Relaxed surfaces of Fe2Al3Si (Fd-3m)

Miller indices refer to the conventional cell with roughly a = 10.7 Å. A slab's termination, or an adsorbate's site, needn't be the most stable one. Unless it was free, the lattice is the bulk crystal's, which may come from another functional.

A (111) slab (48 Al, 32 Fe and 16 Si atoms), relaxed in r2SCAN:
96
Lattice="7.585 0 0 0 13.1376 0 0 0 26.5262" pbc="T T F"
Si 1.896 1.103 7.033
Al 0.489 6.285 7.549
Al 3.304 6.285 7.549
Al 1.896 3.707 7.648
Al 5.689 10.2 7.551
Al 4.035 12.989 7.64
Al 7.343 12.989 7.64
Fe 5.689 6.232 8.651
Fe 4.432 8.351 8.699
Fe 6.946 8.351 8.699
Fe 0.557 1.877 8.841
Fe 3.235 1.877 8.841
Fe 1.896 12.668 8.865
Al 5.689 1.613 8.998
Al 4.229 4.147 8.992
Al 7.149 4.147 8.992
Al 1.896 8.137 8.966
Al 0.429 10.67 8.972
Al 3.364 10.67 8.972
Fe 5.689 12.06 9.281
Fe 1.896 5.445 9.624
Si 0.034 0.019 10.221
Si 3.759 0.019 10.221
Si 1.896 3.208 10.237
Si 3.827 6.597 10.181
Si 7.551 6.597 10.181
Si 5.689 9.839 10.158
Fe 5.689 7.67 11.044
Fe 1.896 1.09 11.128
Al 4.162 2.399 11.236
Al 7.216 2.399 11.236
Al 5.689 5.047 11.236
Al 0.383 8.976 11.222
Al 3.409 8.976 11.222
Al 1.896 11.602 11.227
Fe 5.689 0.468 11.475
Fe 0.511 4.693 11.519
Fe 3.281 4.693 11.519
Fe 1.896 7.079 11.524
Fe 4.326 11.238 11.466
Fe 7.052 11.238 11.466
Al 0.38 0.204 12.796
Al 3.413 0.204 12.796
Al 1.896 2.849 12.823
Al 4.161 6.798 12.798
Al 7.217 6.798 12.798
Al 5.689 9.424 12.771
Si 5.689 12.034 13.246
Si 1.896 5.482 13.281
Al 5.689 1.53 13.704
Al 4.172 4.175 13.731
Al 7.205 4.175 13.731
Al 0.368 10.719 13.728
Al 3.424 10.719 13.728
Al 1.896 8.093 13.756
Fe 5.689 10.438 15.002
Fe 4.304 12.824 15.008
Fe 7.074 12.824 15.008
Fe 1.896 3.911 15.051
Fe 0.533 6.279 15.06
Fe 3.259 6.279 15.06
Al 0.369 1.98 15.291
Al 3.423 1.98 15.291
Al 5.689 5.915 15.299
Al 4.176 8.54 15.305
Al 7.202 8.54 15.305
Al 1.896 12.47 15.29
Fe 5.689 3.289 15.398
Fe 1.896 9.846 15.482
Si 5.689 1.171 16.289
Si 3.826 4.36 16.305
Si 7.551 4.36 16.305
Si 0.034 10.92 16.345
Si 3.758 10.92 16.345
Si 1.896 7.678 16.368
Fe 5.689 12.071 16.902
Fe 1.896 5.457 17.246
Al 0.436 0.232 17.535
Al 3.356 0.232 17.535
Al 1.896 2.766 17.529
Al 4.221 6.847 17.554
Al 7.156 6.847 17.554
Al 5.689 9.38 17.561
Fe 4.35 2.502 17.685
Fe 7.028 2.502 17.685
Fe 5.689 4.848 17.661
Fe 0.639 9.165 17.828
Fe 3.153 9.165 17.828
Fe 1.896 11.285 17.876
Al 5.689 0.672 18.879
Al 0.242 4.527 18.887
Al 3.55 4.527 18.887
Al 1.896 7.317 18.976
Al 4.281 11.232 18.978
Al 7.096 11.232 18.978
Si 5.689 3.276 19.494

A (111) slab (24 Al, 16 Fe and 8 Si atoms, net moment 1.7 μB), relaxed in r2SCAN with the first 20 atoms held:
48
Lattice="7.585 0 0 -3.7925 6.5688 0 0 0 26.0508" pbc="T T F"
Fe 5.689 1.095 11.06
Al 0.366 2.401 11.239
Al 3.427 2.401 11.239
Al 1.896 5.052 11.239
Fe 1.896 0.478 11.497
Fe -0.534 4.688 11.497
Fe 4.327 4.688 11.497
Al 4.158 0.211 12.788
Al 7.219 0.211 12.788
Al 5.689 2.862 12.788
Si -1.896 5.474 13.263
Al 1.896 1.517 13.739
Al 0.366 4.168 13.739
Al 3.427 4.168 13.739
Fe -1.896 3.901 15.03
Fe -3.258 6.26 15.03
Fe -0.534 6.26 15.03
Al -0.366 1.978 15.287
Al 4.158 1.978 15.287
Al 1.896 5.896 15.287
Si 5.689 1.095 6.933
Al -1.896 3.549 7.619
Al -3.563 6.436 7.619
Al -0.229 6.436 7.619
Fe -0.555 1.869 8.835
Fe 4.348 1.869 8.835
Fe 1.896 6.115 8.835
Al 1.896 1.599 9.01
Al 0.436 4.127 9.01
Al 3.356 4.127 9.01
Fe -1.896 5.474 9.193
Si 3.805 0.007 10.217
Si 7.573 0.007 10.217
Si 5.689 3.27 10.217
Fe 1.896 3.284 15.466
Si 1.896 1.158 16.35
Si 0.054 4.348 16.35
Si 3.738 4.348 16.35
Fe -1.896 5.474 16.888
Al 4.215 0.244 17.549
Al 7.162 0.244 17.549
Al 5.689 2.796 17.549
Fe 0.666 2.574 17.884
Fe 3.127 2.574 17.884
Fe 1.896 4.706 17.884
Al 1.896 0.531 18.977
Al -0.488 4.661 18.977
Al 4.28 4.661 18.977

A (100) slab (24 Al, 16 Fe and 8 Si atoms, net moment 3.6 μB), relaxed in r2SCAN with the first 19 atoms held:
48
Lattice="7.585 0 0 0 7.585 0 0 0 24.3495" pbc="T T F"
Al 5.689 0 10.269
Fe 0.534 0 10.715
Fe 3.258 0 10.715
Si 1.896 1.896 11.093
Si 1.896 5.689 11.093
Fe 0.534 3.792 11.47
Fe 3.258 3.792 11.47
Al 5.689 3.792 11.916
Al 4.158 1.53 12.433
Al 7.219 1.53 12.433
Al 4.158 6.055 12.433
Al 7.219 6.055 12.433
Al 1.896 0 12.951
Fe 1.896 2.431 13.396
Fe 1.896 5.154 13.396
Si 0 3.792 13.774
Si 3.792 3.792 13.774
Fe 5.689 2.431 14.152
Fe 5.689 5.154 14.152
Al 0.373 2.386 7.196
Al 3.419 2.386 7.196
Al 0.373 5.199 7.196
Al 3.419 5.199 7.196
Al 5.689 3.792 7.568
Fe 5.689 1.396 8.003
Fe 5.689 6.189 8.003
Si 3.822 0 8.254
Si 7.555 0 8.254
Fe 1.896 1.271 8.797
Fe 1.896 6.314 8.797
Al 1.896 3.792 9.198
Al 4.18 2.27 9.776
Al 7.198 2.27 9.776
Al 4.18 5.315 9.776
Al 7.198 5.315 9.776
Al 5.689 0 14.58
Al 0.393 1.573 15.173
Al 3.399 1.573 15.173
Al 0.393 6.012 15.173
Al 3.399 6.012 15.173
Al 1.896 3.792 15.706
Fe 4.524 3.792 16.084
Fe 6.853 3.792 16.084
Si 5.689 1.806 16.629
Si 5.689 5.779 16.629
Fe 4.296 0 16.751
Fe 7.081 0 16.751
Al 1.896 0 17.003

A (311) slab (48 Al, 32 Fe and 16 Si atoms, net moment 1.8 μB), relaxed in r2SCAN with the first 36 atoms held:
96
Lattice="7.585 0 0 -3.7925 12.5783 0 0 0 26.9427" pbc="T T F"
Fe -0.534 4.735 11.331
Fe 4.327 4.735 11.331
Al 0.366 7.192 11.425
Al 3.427 7.192 11.425
Al -1.896 8.797 11.609
Fe 1.896 11.508 11.559
Al 0.366 2.618 12.233
Al 3.427 2.618 12.233
Fe -1.896 11.185 12.243
Si 0 0 12.482
Si 3.792 0 12.482
Si -1.896 6.289 12.482
Fe 5.689 1.393 12.721
Al 0.366 9.96 12.73
Al 3.427 9.96 12.73
Fe 1.896 1.071 13.404
Al 5.689 3.782 13.354
Al 0.366 5.387 13.539
Al 3.427 5.387 13.539
Fe -0.534 7.843 13.632
Fe 4.327 7.843 13.632
Al 1.896 7.653 14.035
Si -1.896 9.72 14.099
Al 1.896 11.786 14.162
Fe -3.258 11.596 14.566
Fe -0.534 11.596 14.566
Al -0.366 1.474 14.659
Al 4.158 1.474 14.659
Al 1.896 3.079 14.844
Fe 5.689 5.79 14.793
Fe 1.896 5.468 15.477
Al 0.366 9.479 15.468
Al 3.427 9.479 15.468
Si 1.896 0.572 15.716
Si 0 6.861 15.716
Si 3.792 6.861 15.716
Al -0.389 4.178 7.111
Al 4.181 4.178 7.111
Fe 0.717 6.557 7.159
Fe 3.076 6.557 7.159
Al -1.896 6.386 7.446
Si 1.896 8.656 7.448
Al -1.896 10.552 7.804
Al 0.451 0.276 8.181
Al 3.341 0.276 8.181
Fe 1.896 4.655 8.181
Fe 0.508 10.426 8.159
Fe 3.285 10.426 8.159
Al 5.689 1.98 8.281
Al -0.412 8.305 8.852
Al 4.204 8.305 8.852
Si 1.896 11.997 9.14
Fe 5.689 4.351 9.194
Si -0.023 5.697 9.255
Si 3.816 5.697 9.255
Al 0.416 3.022 9.443
Al 3.376 3.022 9.443
Fe 1.896 7.067 9.466
Al 1.896 9.457 10.104
Fe -1.896 6.797 10.179
Al -0.389 11.076 10.314
Al 4.181 11.076 10.314
Fe 4.369 0.924 10.378
Fe 7.008 0.924 10.378
Al 1.896 0.797 10.733
Si 5.689 2.816 10.861
Al 1.896 4.878 10.936
Fe -1.896 8.222 15.886
Al -0.376 4.259 16.008
Al 4.169 4.259 16.008
Al -1.896 10.614 16.599
Fe 1.896 7.954 16.661
Al 0.376 12.253 16.749
Al 3.416 12.253 16.749
Fe 0.533 2.115 16.865
Fe 3.259 2.115 16.865
Al 5.689 1.943 17.221
Si 1.896 4.04 17.299
Al 5.689 6.067 17.566
Fe 0.546 5.97 17.812
Fe 3.247 5.97 17.812
Al -0.366 8.367 17.948
Al 4.159 8.367 17.948
Fe 1.896 0.062 18.025
Al 1.896 9.898 18.252
Fe 1.896 12.294 18.74
Al -0.39 3.783 18.774
Al 4.182 3.783 18.774
Si 0.079 1.048 19.011
Si 3.714 1.048 19.011
Al -0.438 10.96 18.989
Al 4.231 10.96 18.989
Fe 1.896 2.508 19.098
Si 1.896 7.45 19.073
Al 1.896 4.942 19.683
Fe 5.689 1.945 19.834

A (331) slab (60 Al, 40 Fe and 20 Si atoms, net moment 0.1 μB), relaxed in r2SCAN with the first 41 atoms held:
120
Lattice="7.585 0 0 3.7925 16.5311 0 0 0 26.2711" pbc="T T F"
Al 9.481 10.372 11.196
Fe 4.327 9.938 11.298
Fe 7.051 9.938 11.298
Al 4.158 16.447 11.337
Al 7.219 16.447 11.337
Fe 1.896 1.795 11.818
Al 5.689 7.762 11.811
Fe 5.689 1.06 11.992
Fe 9.481 12.861 12.009
Si 9.481 15.226 12
Al 1.896 6.159 12.189
Fe 5.689 12.125 12.182
Fe 3.258 3.982 12.702
Fe 8.119 3.982 12.702
Al 4.158 14.005 12.664
Al 7.219 14.005 12.664
Al 5.689 3.549 12.804
Si 3.792 1.74 13.231
Si 7.585 1.74 13.231
Al 3.427 8.617 13.182
Al 7.951 8.617 13.182
Si 5.689 10.006 13.231
Al 3.427 11.395 13.279
Al 7.951 11.395 13.279
Al 5.689 16.463 13.657
Al 4.158 6.006 13.797
Al 7.219 6.006 13.797
Fe 8.119 16.029 13.759
Fe 10.843 16.029 13.759
Fe 5.689 7.886 14.279
Al 9.481 13.852 14.272
Fe 1.896 2.42 14.469
Si 1.896 4.785 14.461
Fe 1.896 7.15 14.453
Fe 5.689 1.685 14.643
Al 5.689 12.249 14.65
Al 4.158 3.564 15.125
Al 7.219 3.564 15.125
Fe 4.327 10.073 15.163
Fe 7.051 10.073 15.163
Al 9.481 9.639 15.265
Si 1.896 2.931 6.966
Fe 1.896 0.713 7.107
Fe 1.896 5.218 7.338
Al 5.689 10.463 7.296
Fe 9.481 16.489 7.279
Al 4.219 1.858 7.694
Al 7.159 1.858 7.694
Fe 4.466 8.315 7.77
Fe 6.911 8.315 7.77
Al 1.896 7.981 7.851
Si 9.481 14.35 8.103
Si 3.817 6.132 8.229
Si 7.56 6.132 8.229
Al 4.17 12.94 8.288
Al 7.207 12.94 8.288
Al 4.203 15.726 8.301
Al 7.174 15.726 8.301
Al 5.689 4.201 8.669
Fe 3.277 3.879 8.763
Fe 8.1 3.879 8.763
Al 3.354 10.373 8.782
Al 8.023 10.373 8.782
Fe 9.481 12.374 9.26
Al 1.896 1.648 9.356
Fe 5.689 6.781 9.446
Si 5.689 9.166 9.601
Fe 5.689 11.487 9.635
Al 5.689 0.1 9.721
Fe 1.896 6.032 9.745
Al 3.393 7.945 10.203
Al 7.985 7.945 10.203
Fe 8.142 14.434 10.2
Fe 10.82 14.434 10.2
Al 5.689 14.022 10.34
Al 4.173 2.523 10.686
Al 7.204 2.523 10.686
Si 1.896 3.894 10.743
Al 4.171 5.304 10.796
Al 7.206 5.304 10.796
Si 3.746 12.164 10.77
Si 7.631 12.164 10.77
Al 4.187 14.712 15.635
Al 7.19 14.712 15.635
Si 3.756 7.843 15.695
Si 7.622 7.843 15.695
Si 9.481 16.131 15.675
Al 0.37 0.975 15.762
Al 3.422 0.975 15.762
Al 5.689 5.968 16.11
Fe 3.233 5.57 16.262
Fe 8.145 5.57 16.262
Al 3.388 12.072 16.26
Al 7.989 12.072 16.26
Al 1.896 3.347 16.717
Fe 9.481 14 16.775
Fe 5.689 8.51 16.873
Si 5.689 10.843 16.882
Fe 5.689 13.266 17.006
Al 5.689 1.819 17.221
Fe 1.896 7.605 17.229
Al 3.363 9.63 17.689
Al 8.015 9.63 17.689
Fe 8.207 16.127 17.674
Fe 10.756 16.127 17.674
Al 5.689 15.762 17.828
Al 4.237 4.16 18.126
Al 7.141 4.16 18.126
Al 4.189 6.999 18.176
Al 7.189 6.999 18.176
Si 3.737 13.959 18.282
Si 7.641 13.959 18.282
Si 1.896 5.602 18.368
Al 9.481 12.012 18.603
Al 0.499 1.519 18.661
Al 3.293 1.519 18.661
Fe 4.451 11.774 18.668
Fe 6.926 11.774 18.668
Fe 1.896 3.458 19.146
Al 5.689 9.63 19.185
